Relaxed structures: Fm-3m Pt(111) on P3121 GaAsO4(0001)

13 cells of Pt(111) on 4 of GaAsO4(0001), with [4-1-3] along [11-20]; the film is strained by −1.8% and −1.8% in the plane and +2.7% along its normal. The learned potential PET-MAD placed the film on the substrate, for up to three pairs of terminations. DFT then relaxed up to 6 Å on each side of the interface, with the rest of the substrate held and the rest of the film rigid, and the same atoms of each slab alone.

The interface (As20Ga20O80Pt78), relaxed in r2SCAN+rVV10:
198
Lattice="9.8516 0 0 -4.9258 8.5318 0 0 0 44.8" pbc="T T F"
O 6.333 0.177 6.549
O 3.401 0.29 6.65
O -1.092 4.409 6.57
O 5.836 4.568 6.641
Ga 4.884 1.26 7.014
Ga -2.513 5.527 7.059
O 3.99 2.813 7.224
O -3.388 7.112 7.197
As 4.757 4.162 7.899
As -2.621 8.44 7.884
O 7.692 2.402 8.076
As -1.06 3.639 8.127
O 0.313 6.69 8.079
As 1.414 7.931 8.116
O 1.197 1.102 8.287
O 3.653 5.365 8.278
O 5.53 0.827 8.806
O -1.85 5.084 8.834
O 0.428 3.595 8.931
O 2.881 7.892 8.945
O 5.507 3.789 9.347
O -1.879 8.075 9.342
Ga 1.314 2.188 9.795
Ga 6.362 2.224 9.802
Ga -1.047 6.506 9.803
Ga 3.776 6.475 9.776
O 3.01 2.49 10.432
O 5.469 6.767 10.44
O 7.967 2.643 10.559
O 0.563 6.897 10.557
O 0.49 1.626 11.338
O 2.954 5.91 11.321
O 5.454 1.761 11.406
O -1.933 6.029 11.404
As -1.092 1.891 11.822
As 3.834 1.891 11.822
As -3.555 6.157 11.822
As 1.371 6.157 11.822
O 3.218 0.372 12.235
O 8.143 0.372 12.235
O 0.755 4.638 12.235
O 5.681 4.638 12.235
O -1.329 2.879 13.178
O 3.597 2.879 13.178
O -3.792 7.145 13.178
O 1.134 7.145 13.178
Ga 2.199 0 13.725
Ga 7.125 0 13.725
Ga -0.264 4.266 13.725
Ga 4.662 4.266 13.725
O 1.134 1.387 14.272
O 6.06 1.387 14.272
O -1.329 5.652 14.272
O 3.597 5.652 14.272
O 0.755 3.894 15.216
O 5.681 3.894 15.216
O -1.708 8.16 15.216
O 3.218 8.16 15.216
As 1.371 2.375 15.629
As 6.297 2.375 15.629
As -1.092 6.641 15.629
As 3.834 6.641 15.629
O 2.995 2.601 16.043
O 7.921 2.601 16.043
O 0.532 6.867 16.043
O 5.458 6.867 16.043
O 0.634 1.676 16.986
O 5.559 1.676 16.986
O -1.829 5.941 16.986
O 3.097 5.941 16.986
Ga -1.099 1.904 17.533
Ga 3.826 1.904 17.533
Ga -3.562 6.17 17.533
Ga 1.363 6.17 17.533
O 3.158 0.289 18.08
O 8.084 0.289 18.08
O 0.695 4.555 18.08
O 5.621 4.555 18.08
O -1.287 2.972 19.023
O 3.639 2.972 19.023
O -3.75 7.238 19.023
O 1.176 7.238 19.023
As 2.184 0 19.437
As 7.11 0 19.437
As -0.279 4.266 19.437
As 4.647 4.266 19.437
O 3.627 5.556 19.759
O 1.165 1.257 19.916
O 6.111 1.283 19.861
O -1.242 5.559 19.943
O 0.68 3.951 20.786
O 5.618 3.954 20.777
O -1.735 8.248 20.752
O 3.19 8.251 20.764
Ga 3.915 6.641 21.196
Ga 6.266 2.345 21.36
Ga 1.388 2.38 21.357
Ga -1 6.706 21.378
O 5.686 6.697 21.634
O 3.11 2.712 21.831
O 8.029 2.469 21.873
O 0.676 7.162 21.947
O 3.063 5.907 22.634
O 5.424 1.691 22.848
O 0.517 1.77 22.951
O -1.939 6.122 22.95
As 3.801 1.969 23.194
As 6.126 6.123 23.17
As 1.538 6.352 23.182
O 3.021 0.474 23.42
As -1.165 2.101 23.38
O 0.635 4.96 23.503
O 5.724 4.654 23.731
O 8.199 0.78 24.247
O -4.224 7.425 24.164
O -1.39 3.471 24.346
Ga 1.451 0.6 24.409
Ga -0.967 5.304 24.437
O 3.446 2.925 24.524
O 1.647 7.338 24.531
Pt 2.328 6.725 26.443
Pt 8.036 0.823 26.453
Pt 0.869 1.517 26.539
Pt 3.533 2.214 26.505
Pt 4.282 4.805 26.545
Pt -2.935 5.431 26.525
Pt 5.027 7.372 26.539
Pt 5.352 0.215 26.552
Pt 6.13 2.833 26.566
Pt -1.081 3.398 26.625
Pt 1.572 4.143 26.604
Pt -0.331 6.107 26.605
Pt -2.184 8.07 26.597
Pt 4.318 1.148 28.848
Pt 3.164 5.744 28.803
Pt 3.961 8.339 28.832
Pt 7.003 1.746 28.869
Pt -0.192 2.428 28.928
Pt 2.44 3.092 28.929
Pt 5.102 3.767 28.942
Pt 5.852 6.368 28.935
Pt 1.286 7.683 28.903
Pt 1.688 0.445 28.967
Pt -2.095 4.383 28.962
Pt 0.542 5.061 28.97
Pt -1.361 7.03 28.989
Pt 5.173 0.037 31.246
Pt 7.822 0.679 31.213
Pt 3.293 1.991 31.232
Pt 5.94 2.651 31.247
Pt 4.03 4.638 31.236
Pt 2.144 6.583 31.222
Pt 4.773 7.261 31.249
Pt 0.617 1.344 31.264
Pt -1.27 3.308 31.294
Pt 1.401 3.948 31.297
Pt 6.682 5.287 31.264
Pt -0.496 5.929 31.289
Pt -2.409 7.904 31.323
Pt 1.269 0.034 33.599
Pt 3.922 0.69 33.599
Pt 6.574 1.347 33.599
Pt -0.625 2.003 33.599
Pt 2.027 2.659 33.599
Pt 4.679 3.315 33.599
Pt 7.332 3.972 33.599
Pt 0.133 4.628 33.599
Pt 2.785 5.284 33.599
Pt 5.437 5.94 33.599
Pt -1.762 6.597 33.599
Pt 0.89 7.253 33.599
Pt 3.543 7.909 33.599
Pt -0.244 0.469 35.912
Pt 2.408 1.125 35.912
Pt 5.061 1.782 35.912
Pt 7.713 2.438 35.912
Pt 0.514 3.094 35.912
Pt 3.166 3.751 35.912
Pt 5.818 4.407 35.912
Pt -1.381 5.063 35.912
Pt 1.271 5.719 35.912
Pt 3.924 6.376 35.912
Pt -3.276 7.032 35.912
Pt -0.623 7.688 35.912
Pt 2.029 8.345 35.912
Pt 5.436 0.249 38.266
Pt 8.089 0.905 38.266
Pt 0.889 1.562 38.266
Pt 3.542 2.218 38.266
Pt 6.194 2.874 38.266
Pt -1.005 3.531 38.266
Pt 1.647 4.187 38.266
Pt 4.3 4.843 38.266
Pt -2.9 5.499 38.266
Pt -0.247 6.156 38.266
Pt 2.405 6.812 38.266
Pt 5.057 7.468 38.266
Pt -2.142 8.125 38.266

The strained slab of Fm-3m Pt(111) alone (Pt78), relaxed in r2SCAN+rVV10:
78
Lattice="9.8516 0 0 -4.9258 8.5318 0 0 0 25.6" pbc="T T F"
Pt 5.502 0.342 6.965
Pt 8.155 0.998 6.964
Pt 0.955 1.654 6.965
Pt 3.608 2.31 6.965
Pt 6.26 2.967 6.965
Pt -0.939 3.623 6.964
Pt 1.713 4.279 6.965
Pt 4.366 4.936 6.965
Pt -2.834 5.592 6.965
Pt -0.181 6.248 6.965
Pt 2.471 6.905 6.965
Pt 5.123 7.561 6.965
Pt -2.076 8.217 6.964
Pt 1.62 0.394 9.325
Pt 4.273 1.05 9.325
Pt 6.925 1.706 9.325
Pt -0.274 2.363 9.325
Pt 2.378 3.019 9.325
Pt 5.03 3.675 9.325
Pt -2.169 4.332 9.325
Pt 0.483 4.988 9.325
Pt 3.136 5.644 9.325
Pt 5.788 6.301 9.325
Pt -1.411 6.957 9.325
Pt 1.241 7.613 9.325
Pt 3.894 8.27 9.325
Pt 7.711 0.569 11.659
Pt 0.511 1.225 11.659
Pt 3.164 1.881 11.659
Pt 5.816 2.538 11.659
Pt -1.383 3.194 11.659
Pt 1.269 3.85 11.659
Pt 3.921 4.506 11.659
Pt 6.574 5.163 11.659
Pt -0.625 5.819 11.659
Pt 2.027 6.475 11.659
Pt 4.679 7.132 11.659
Pt -2.52 7.788 11.659
Pt 0.132 8.444 11.659
Pt 3.822 0.611 13.995
Pt 6.474 1.267 13.995
Pt -0.725 1.923 13.995
Pt 1.927 2.58 13.995
Pt 4.58 3.236 13.995
Pt 7.232 3.892 13.995
Pt 0.033 4.548 13.995
Pt 2.685 5.205 13.995
Pt 5.338 5.861 13.995
Pt -1.862 6.517 13.995
Pt 0.791 7.174 13.995
Pt 3.443 7.83 13.995
Pt -3.756 8.486 13.995
Pt 9.508 0.39 16.308
Pt 2.308 1.046 16.308
Pt 4.961 1.702 16.308
Pt 7.613 2.359 16.308
Pt 0.414 3.015 16.308
Pt 3.066 3.671 16.308
Pt 5.718 4.327 16.308
Pt -1.481 4.984 16.308
Pt 1.172 5.64 16.308
Pt 3.824 6.296 16.308
Pt -3.375 6.953 16.308
Pt -0.723 7.609 16.308
Pt 1.929 8.265 16.308
Pt 5.336 0.17 18.662
Pt 7.989 0.826 18.662
Pt 0.79 1.482 18.662
Pt 3.442 2.139 18.662
Pt 6.094 2.795 18.662
Pt -1.105 3.451 18.662
Pt 1.547 4.107 18.662
Pt 4.2 4.764 18.662
Pt -3 5.42 18.662
Pt -0.347 6.076 18.662
Pt 2.305 6.732 18.662
Pt 4.958 7.389 18.662
Pt -2.242 8.045 18.662
